Relaxed crystal structures

YScAl2O6 (P21/m), relaxed in r2SCAN:
{"group": "P2_1/m", "cell": {"a": 5.285, "b": 7.307, "c": 5.06, "beta": 90.67}, "sites": [["Sc", "2e", 0.0626, 0.25, 0.9836], ["Y", "2e", 0.5608, 0.25, 0.515], ["Al", "2b", 0.5, 0, 0], ["Al", "2c", 0, 0, 0.5], ["O", "2e", 0.4532, 0.25, 0.0873], ["O", "2e", 0.9809, 0.25, 0.3841], ["O", "4f", 0.2976, 0.0462, 0.699], ["O", "4f", 0.8061, 0.0589, 0.8058]]}
